Relaxed crystal structures

Ti6InSb (Pm-3), relaxed in PBEsol:
{"group": "Pm-3", "cell": {"a": 5.169}, "sites": [["Ti", "6f", 0.2488, 0, 0.5], ["In", "1a", 0, 0, 0], ["Sb", "1b", 0.5, 0.5, 0.5]]}
